Relaxed surfaces of NdAs2Li2Cs (P-3m1)

Miller indices refer to the conventional cell with roughly a = 4.3 Å, c = 8.9 Å. A slab's termination, or an adsorbate's site, needn't be the most stable one. Unless it was free, the lattice is the bulk crystal's, which may come from another functional.

A (0001) slab (8 As, 4 Cs, 8 Li and 4 Nd atoms), relaxed in r2SCAN+rVV10:
24
Lattice="4.4134 0 0 0 7.6442 0 0 0 34.7349" pbc="T T F"
Cs 0 7.44 8.427
Li 0 2.669 10.448
As 2.207 1.26 10.898
Li 2.207 6.308 10.861
As 0 5.12 11.114
Nd 0 0.063 12.746
Nd 2.207 3.771 12.709
As 2.207 6.388 14.437
As 0 2.546 14.516
Li 0 5.112 14.622
Li 2.207 1.271 14.82
Cs 2.207 3.897 17.336
Cs 0 7.569 17.399
Li 0 2.551 19.915
Li 2.207 6.354 20.113
As 2.207 1.276 20.219
As 0 5.079 20.298
Nd 0 0.051 22.026
Nd 2.207 3.76 21.988
As 2.207 6.347 23.621
As 0 2.562 23.836
Li 0 5.158 23.874
Li 2.207 1.153 24.287
Cs 2.207 4.027 26.308

A (0001) slab (12 As, 6 Cs, 12 Li and 6 Nd atoms), relaxed in r2SCAN+rVV10 with the first 14 atoms held:
36
Lattice="4.4134 0 0 0 7.6442 0 0 0 43.9123" pbc="T T F"
Cs 0 0 17.367
Cs 2.207 3.822 17.367
Li 0 2.548 19.989
Li 2.207 6.37 19.989
As 2.207 1.274 20.242
As 0 5.096 20.242
Nd 0 0 21.956
Nd 2.207 3.822 21.956
As 0 2.548 23.67
As 2.207 6.37 23.67
Li 2.207 1.274 23.923
Li 0 5.096 23.923
Cs 0 0 26.545
Cs 2.207 3.822 26.545
Cs 0 7.445 8.41
Li 0 2.664 10.448
Li 2.207 6.305 10.827
As 2.207 1.256 10.893
As 0 5.119 11.093
Nd 0 0.046 12.736
Nd 2.207 3.776 12.7
As 2.207 6.381 14.444
As 0 2.541 14.494
Li 0 5.104 14.65
Li 2.207 1.268 14.779
Li 0 2.554 29.134
Li 2.207 6.362 29.263
As 2.207 1.281 29.419
As 0 5.086 29.468
Nd 0 0.046 31.213
Nd 2.207 3.776 31.177
As 2.207 6.348 32.819
As 0 2.566 33.019
Li 0 5.162 33.085
Li 2.207 1.158 33.465
Cs 2.207 4.021 35.503
